Relaxed structures: Fm-3m SrO(100) on R-3m Cs2O(10-14)

5 cells of SrO(100) on 2 of Cs2O(10-14), with [031] along [20-2-1]; the film is strained by +2.1% and −1.5% in the plane and +0.1% along its normal. The learned potential PET-MAD placed the film on the substrate, for up to three pairs of terminations. DFT then relaxed up to 6 Å on each side of the interface, with the rest of the substrate held and the rest of the film rigid, and the same atoms of each slab alone.

The interface (28 Cs, 49 O and 35 Sr atoms), relaxed in r2SCAN+rVV10:
112
Lattice="0 8.0178 0 -8.3093 0 0 0 0 50.4" pbc="T T F"
Cs -6.251 0.737 7.2
Cs -2.096 0.737 7.2
Cs -6.241 4.386 7.508
Cs -2.086 4.386 7.508
O -4.178 2.345 7.876
O -0.023 2.345 7.876
O -6.236 5.192 10.225
O -2.081 5.192 10.225
Cs -4.16 7.126 10.298
Cs -0.005 7.126 10.298
Cs -8.308 3.229 10.458
Cs -4.153 3.229 10.458
Cs -6.232 5.491 13.117
Cs -2.077 5.491 13.117
Cs -6.232 1.339 13.224
Cs -2.077 1.339 13.224
O -4.155 7.424 13.171
O 0 7.424 13.171
Cs -4.155 7.644 16
Cs 0 7.644 16
O -6.232 1.559 16.054
O -2.077 1.559 16.054
Cs -4.155 3.492 16.107
Cs 0 3.492 16.107
Cs -6.232 1.779 18.883
Cs -2.077 1.779 18.883
O -4.155 3.712 18.937
O 0 3.712 18.937
Cs -6.232 5.645 18.99
Cs -2.077 5.645 18.99
Cs -4.142 4.076 21.738
O -2.051 6.003 21.732
Cs -0.008 4.059 21.799
O -6.221 6.034 21.832
Cs -4.092 7.853 22.028
Cs -0.034 7.893 21.985
Cs -6.048 5.953 24.704
Cs -2.608 2.11 24.82
Cs -1.814 6.256 24.831
Cs -6.407 1.696 24.869
O -0.406 0.579 24.981
O -4.168 7.853 24.998
Sr -0.554 1.091 27.548
Sr -3.993 7.641 27.51
O -6.42 0.415 27.823
O -3.116 2.04 27.765
O -8.059 3.606 27.772
O -4.774 5.182 27.785
Sr -5.574 2.83 27.935
Sr -2.263 4.392 27.897
Sr -7.289 6.007 27.903
O -1.415 6.736 27.861
Sr -6.42 0.39 30.333
O -0.602 1.187 30.33
Sr -3.071 1.94 30.308
O -5.59 2.811 30.335
Sr -8.104 3.559 30.338
O -2.269 4.386 30.322
Sr -4.744 5.245 30.343
O -7.249 5.989 30.323
Sr -1.471 6.845 30.328
O -3.943 7.612 30.351
O -6.423 0.388 32.899
Sr -0.607 1.19 32.899
O -3.099 1.992 32.899
Sr -5.592 2.794 32.899
O -8.085 3.596 32.899
Sr -2.268 4.397 32.899
O -4.761 5.199 32.899
Sr -7.254 6.001 32.899
O -1.438 6.803 32.899
Sr -3.93 7.604 32.899
Sr -6.423 0.388 35.476
O -0.607 1.19 35.476
Sr -3.099 1.992 35.476
O -5.592 2.794 35.476
Sr -8.085 3.596 35.476
O -2.268 4.397 35.476
Sr -4.761 5.199 35.476
O -7.254 6.001 35.476
Sr -1.438 6.803 35.476
O -3.93 7.604 35.476
O -6.423 0.388 38.053
Sr -0.607 1.19 38.053
O -3.099 1.992 38.053
Sr -5.592 2.794 38.053
O -8.085 3.596 38.053
Sr -2.268 4.397 38.053
O -4.761 5.199 38.053
Sr -7.254 6.001 38.053
O -1.438 6.803 38.053
Sr -3.93 7.604 38.053
Sr -6.422 0.388 40.63
O -0.611 1.191 40.63
Sr -3.099 1.991 40.63
O -5.596 2.794 40.63
Sr -8.084 3.595 40.63
O -2.272 4.398 40.63
Sr -4.761 5.198 40.63
O -7.258 6.001 40.63
Sr -1.437 6.802 40.63
O -3.934 7.605 40.63
O -6.424 0.383 43.107
O -3.1 1.986 43.107
O -8.086 3.59 43.107
O -4.762 5.193 43.107
O -1.438 6.797 43.107
Sr -0.608 1.188 43.175
Sr -5.594 2.791 43.175
Sr -2.27 4.395 43.175
Sr -7.256 5.998 43.175
Sr -3.932 7.602 43.175

The strained slab of Fm-3m SrO(100) alone (35 O and 35 Sr atoms), relaxed in r2SCAN+rVV10:
70
Lattice="0 8.0178 0 -8.3093 0 0 0 0 28.8" pbc="T T F"
Sr -0.599 1.201 6.714
Sr -5.584 2.805 6.714
Sr -2.261 4.408 6.714
Sr -7.246 6.012 6.714
Sr -3.922 7.615 6.714
O -6.415 0.398 6.772
O -3.091 2.001 6.772
O -8.076 3.605 6.772
O -4.753 5.208 6.772
O -1.429 6.812 6.772
O -0.599 1.202 9.23
O -5.584 2.805 9.23
O -2.261 4.409 9.23
O -7.246 6.012 9.23
O -3.922 7.616 9.23
Sr -6.415 0.4 9.257
Sr -3.091 2.003 9.257
Sr -8.077 3.607 9.257
Sr -4.753 5.21 9.257
Sr -1.429 6.814 9.257
O -6.414 0.401 11.823
Sr -0.598 1.202 11.823
O -3.091 2.004 11.823
Sr -5.583 2.806 11.823
O -8.076 3.608 11.823
Sr -2.26 4.409 11.823
O -4.752 5.211 11.823
Sr -7.245 6.013 11.823
O -1.429 6.815 11.823
Sr -3.921 7.617 11.823
Sr -6.414 0.401 14.4
O -0.598 1.202 14.4
Sr -3.091 2.004 14.4
O -5.583 2.806 14.4
Sr -8.076 3.608 14.4
O -2.26 4.409 14.4
Sr -4.752 5.211 14.4
O -7.245 6.013 14.4
Sr -1.429 6.815 14.4
O -3.921 7.617 14.4
O -6.414 0.401 16.977
Sr -0.598 1.202 16.977
O -3.091 2.004 16.977
Sr -5.583 2.806 16.977
O -8.076 3.608 16.977
Sr -2.26 4.409 16.977
O -4.752 5.211 16.977
Sr -7.245 6.013 16.977
O -1.429 6.815 16.977
Sr -3.921 7.617 16.977
Sr -6.413 0.4 19.554
O -0.602 1.203 19.554
Sr -3.09 2.003 19.554
O -5.587 2.806 19.554
Sr -8.075 3.607 19.554
O -2.264 4.41 19.554
Sr -4.752 5.21 19.554
O -7.249 6.013 19.554
Sr -1.428 6.814 19.554
O -3.925 7.617 19.554
O -6.415 0.395 22.031
O -3.091 1.998 22.031
O -8.077 3.602 22.031
O -4.753 5.205 22.031
O -1.429 6.809 22.031
Sr -0.599 1.2 22.099
Sr -5.585 2.803 22.099
Sr -2.261 4.407 22.099
Sr -7.247 6.011 22.099
Sr -3.923 7.614 22.099
